Relaxed structures: Fm-3m PbSe(100) on P4/nmm CaHCl(001)

4 cells of PbSe(100) on 5 of CaHCl(001), with [01-1] along [120]; the film is strained by −2.0% and −2.0% in the plane and +0.7% along its normal. The learned potential PET-MAD placed the film on the substrate, for up to three pairs of terminations. DFT then relaxed up to 6 Å on each side of the interface, with the rest of the substrate held and the rest of the film rigid, and the same atoms of each slab alone.

The interface (30 Ca, 30 Cl, 30 H, 32 Pb and 32 Se atoms), relaxed in r2SCAN+rVV10:
154
Lattice="3.8077 7.6155 0 -7.6155 3.8077 0 0 0 57.6" pbc="T T F"
Cl -5.71 3.813 7.115
Cl -1.902 3.813 7.115
Cl 1.905 3.813 7.115
Cl -1.902 7.621 7.115
Cl 1.905 7.621 7.115
Ca -3.806 1.907 8.263
Ca 0.002 1.907 8.263
Ca -3.806 5.715 8.263
Ca 0.002 5.715 8.263
Ca -3.806 9.522 8.263
H -0.001 0.002 9.572
H -1.905 1.907 9.572
H -3.809 3.809 9.572
H -0.001 3.809 9.572
H -5.713 5.715 9.572
H -1.905 5.715 9.572
H 1.902 5.715 9.572
H -3.809 7.617 9.572
H -0.001 7.617 9.572
H -1.905 9.523 9.572
Ca -5.714 3.81 10.884
Ca -1.906 3.811 10.884
Ca 1.901 3.81 10.884
Ca -1.906 7.618 10.884
Ca 1.901 7.618 10.884
Cl -3.808 1.904 11.943
Cl 0 1.904 11.943
Cl -3.808 5.712 11.943
Cl 0 5.712 11.943
Cl -3.808 9.519 11.943
Cl -5.712 3.808 13.987
Cl -1.904 3.808 13.987
Cl 1.904 3.808 13.987
Cl -1.904 7.615 13.987
Cl 1.904 7.615 13.987
Ca -3.808 1.904 15.046
Ca 0 1.904 15.046
Ca -3.808 5.712 15.046
Ca 0 5.712 15.046
Ca -3.808 9.519 15.046
H 0 0 16.369
H -1.904 1.904 16.369
H -3.808 3.808 16.369
H 0 3.808 16.369
H -5.712 5.712 16.369
H -1.904 5.712 16.369
H 1.904 5.712 16.369
H -3.808 7.615 16.369
H 0 7.615 16.369
H -1.904 9.519 16.369
Ca -5.712 3.808 17.691
Ca -1.904 3.808 17.691
Ca 1.904 3.808 17.691
Ca -1.904 7.615 17.691
Ca 1.904 7.615 17.691
Cl -3.808 1.904 18.751
Cl 0 1.904 18.751
Cl -3.808 5.712 18.751
Cl 0 5.712 18.751
Cl -3.808 9.519 18.751
Cl -5.712 3.808 20.795
Cl -1.904 3.808 20.795
Cl 1.904 3.808 20.795
Cl -1.904 7.615 20.795
Cl 1.904 7.615 20.795
Ca -3.808 1.903 21.855
Ca -0.001 1.898 21.854
Ca -3.803 5.711 21.854
Ca -0.005 5.711 21.854
Ca -3.808 9.523 21.854
H -1.91 1.898 23.177
H -3.805 3.801 23.176
H -0.004 3.796 23.155
H -5.702 5.707 23.154
H -1.904 5.71 23.156
H 1.893 5.713 23.155
H -3.805 7.625 23.154
H -0.005 7.62 23.177
H 3.807 7.614 23.156
H -1.899 9.522 23.177
Ca 1.903 3.806 24.44
Ca -5.71 3.816 24.477
Ca -1.896 3.805 24.478
Ca -1.914 7.616 24.478
Ca 1.901 7.605 24.479
Cl 0.043 1.869 25.587
Cl -0.033 5.666 25.589
Cl -3.777 5.754 25.586
Cl -3.851 9.548 25.587
Cl 0 9.518 25.647
Pb -7.597 3.822 28.945
Pb -1.884 5.723 28.945
Pb -5.695 7.631 28.908
Pb -3.791 1.917 29.008
Se -0.944 2.881 28.956
Se -4.751 4.761 28.955
Se 0.984 6.69 28.953
Se -2.823 8.566 28.955
Se -5.692 7.63 31.804
Se -3.788 1.92 31.931
Pb -0.935 2.874 31.876
Se -7.596 3.823 31.855
Pb -4.744 4.774 31.875
Se -1.885 5.726 31.855
Pb 0.972 6.682 31.874
Pb -2.835 8.581 31.876
Pb -3.785 1.913 35.033
Se -0.929 2.865 35.033
Pb -7.593 3.817 35.033
Se -4.737 4.769 35.033
Pb -1.881 5.721 35.033
Se 0.975 6.673 35.033
Pb -5.689 7.625 35.033
Se -2.833 8.576 35.033
Se -3.785 1.913 38.128
Pb -0.929 2.865 38.128
Se -7.593 3.817 38.128
Pb -4.737 4.769 38.128
Se -1.881 5.721 38.128
Pb 0.975 6.673 38.128
Se -5.689 7.625 38.128
Pb -2.833 8.576 38.128
Pb -3.785 1.913 41.222
Se -0.929 2.865 41.222
Pb -7.593 3.817 41.222
Se -4.737 4.769 41.222
Pb -1.881 5.721 41.222
Se 0.975 6.673 41.222
Pb -5.689 7.625 41.222
Se -2.833 8.576 41.222
Se -3.785 1.913 44.317
Pb -0.929 2.865 44.317
Se -7.593 3.817 44.317
Pb -4.737 4.769 44.317
Se -1.881 5.721 44.317
Pb 0.975 6.673 44.317
Se -5.689 7.625 44.317
Pb -2.833 8.576 44.317
Pb -3.783 1.911 47.521
Se -0.924 2.859 47.514
Pb -7.591 3.814 47.521
Se -4.732 4.763 47.514
Pb -1.879 5.718 47.521
Se 0.979 6.667 47.514
Pb -5.687 7.622 47.521
Se -2.828 8.57 47.514
Se -3.785 1.909 50.44
Pb -0.94 2.869 50.426
Se -7.593 3.813 50.44
Pb -4.748 4.773 50.426
Se -1.881 5.716 50.44
Pb 0.964 6.677 50.426
Se -5.689 7.62 50.44
Pb -2.844 8.581 50.426

The strained slab of Fm-3m PbSe(100) alone (32 Pb and 32 Se atoms), relaxed in r2SCAN+rVV10:
64
Lattice="3.8077 7.6155 0 -7.6155 3.8077 0 0 0 34.56" pbc="T T F"
Pb -3.795 1.926 6.531
Se -0.929 2.868 6.516
Pb -7.602 3.828 6.528
Se -4.737 4.768 6.515
Pb -1.891 5.731 6.529
Se 0.973 6.67 6.515
Pb -5.699 7.638 6.53
Se -2.832 8.574 6.515
Se -3.782 1.913 9.441
Pb -0.93 2.87 9.43
Se -7.592 3.818 9.44
Pb -4.739 4.773 9.43
Se -1.879 5.721 9.439
Pb 0.974 6.677 9.43
Se -5.688 7.626 9.437
Pb -2.835 8.581 9.43
Pb -3.787 1.92 12.638
Se -0.932 2.872 12.638
Pb -7.595 3.824 12.638
Se -4.739 4.776 12.638
Pb -1.883 5.727 12.638
Se 0.972 6.679 12.638
Pb -5.691 7.631 12.638
Se -2.835 8.583 12.638
Se -3.787 1.92 15.733
Pb -0.932 2.872 15.733
Se -7.595 3.824 15.733
Pb -4.739 4.776 15.733
Se -1.883 5.727 15.733
Pb 0.972 6.679 15.733
Se -5.691 7.631 15.733
Pb -2.835 8.583 15.733
Pb -3.787 1.92 18.828
Se -0.932 2.872 18.828
Pb -7.595 3.824 18.828
Se -4.739 4.776 18.828
Pb -1.883 5.727 18.828
Se 0.972 6.679 18.828
Pb -5.691 7.631 18.828
Se -2.835 8.583 18.828
Se -3.787 1.92 21.922
Pb -0.932 2.872 21.922
Se -7.595 3.824 21.922
Pb -4.739 4.776 21.922
Se -1.883 5.727 21.922
Pb 0.972 6.679 21.922
Se -5.691 7.631 21.922
Pb -2.835 8.583 21.922
Pb -3.785 1.917 25.126
Se -0.927 2.865 25.119
Pb -7.593 3.821 25.126
Se -4.734 4.769 25.119
Pb -1.882 5.725 25.126
Se 0.977 6.673 25.119
Pb -5.689 7.629 25.126
Se -2.831 8.577 25.119
Se -3.788 1.915 28.045
Pb -0.942 2.876 28.031
Se -7.595 3.819 28.045
Pb -4.75 4.78 28.031
Se -1.884 5.723 28.045
Pb 0.962 6.684 28.031
Se -5.691 7.627 28.045
Pb -2.846 8.588 28.031
